Relaxed crystal structures

LiAu2Sn2 (Pmmn), relaxed in r2SCAN:
{"group": "Pmmn", "origin": 2, "cell": {"a": 4.651, "b": 4.8, "c": 9.509}, "sites": [["Li", "2a", 0.25, 0.25, 0.1696], ["Au", "2b", 0.25, 0.75, 0.3345], ["Au", "2b", 0.25, 0.75, 0.9837], ["Sn", "2a", 0.25, 0.25, 0.4889], ["Sn", "2a", 0.25, 0.25, 0.8335]]}

Li2AuSn2 (I41/amd), relaxed in r2SCAN:
{"group": "I4_1/amd", "origin": 2, "cell": {"a": 4.58, "c": 19.818}, "sites": [["Au", "4b", 0, 0.25, 0.375], ["Sn", "8e", 0, 0.25, 0.0479], ["Li", "8e", 0, 0.25, 0.1983]]}

SrAu2Sn2 (I4/mmm), relaxed in r2SCAN:
{"group": "I4/mmm", "cell": {"a": 4.809, "c": 11.08}, "sites": [["Sr", "2a", 0, 0, 0], ["Au", "4d", 0, 0.5, 0.25], ["Sn", "4e", 0, 0, 0.3713]]}

MgIr2Sn2 (Pmmn), relaxed in r2SCAN:
{"group": "Pmmn", "origin": 2, "cell": {"a": 4.331, "b": 4.44, "c": 9.764}, "sites": [["Mg", "2a", 0.25, 0.25, 0.1727], ["Ir", "2b", 0.25, 0.75, 0.3404], ["Ir", "2b", 0.25, 0.75, 1.0023], ["Sn", "2a", 0.25, 0.25, 0.4912], ["Sn", "2a", 0.25, 0.25, 0.8318]]}

MgIr2Sn2 (P-3m1), relaxed in r2SCAN:
{"group": "P-3m1", "cell": {"a": 4.472, "c": 5.429}, "sites": [["Mg", "1a", 0, 0, 0], ["Ir", "2d", "1/3", "2/3", 0.1727], ["Sn", "2d", "1/3", "2/3", 0.6659]]}

SrSn2Bi2 (R-3m), relaxed in r2SCAN:
{"group": "R-3m", "cell": {"a": 4.604, "c": 28.189}, "sites": [["Sr", "3a", 0, 0, 0], ["Sn", "6c", 0, 0, 0.204], ["Bi", "6c", 0, 0, 0.4093]]}

Ir2ZnSn2 (P-4c2), relaxed in r2SCAN:
{"group": "P-4c2", "cell": {"a": 6.111, "c": 9.621}, "sites": [["Ir", "2b", 0.5, 0.5, 0.25], ["Ir", "2c", 0, 0, 0], ["Ir", "4i", 0, 0.5, 0.1391], ["Zn", "4e", 0.1685, 0.1685, 0.25], ["Sn", "8j", 0.3439, 0.2028, 0.5898]]}

Ir2ZnSn2 (Pcca), no spin, relaxed in r2SCAN:
{"group": "Pcca", "cell": {"a": 6.887, "b": 5.61, "c": 9.302}, "sites": [["Ir", "4d", 0.25, 0, 0.1027], ["Ir", "4e", 0.25, 0.5, 0.1645], ["Zn", "4c", 0, 0.2057, 0.25], ["Sn", "8f", 0.0927, 0.2751, 0.9051]]}

Ir2ZnSn2 (Pmmn), relaxed in PBEsol:
{"group": "Pmmn", "origin": 2, "cell": {"a": 4.384, "b": 4.288, "c": 9.577}, "sites": [["Zn", "2a", 0.25, 0.25, 0.1688], ["Ir", "2b", 0.25, 0.75, 0.3305], ["Ir", "2b", 0.25, 0.75, 0.0073], ["Sn", "2a", 0.25, 0.25, 0.4933], ["Sn", "2a", 0.25, 0.25, 0.8285]]}
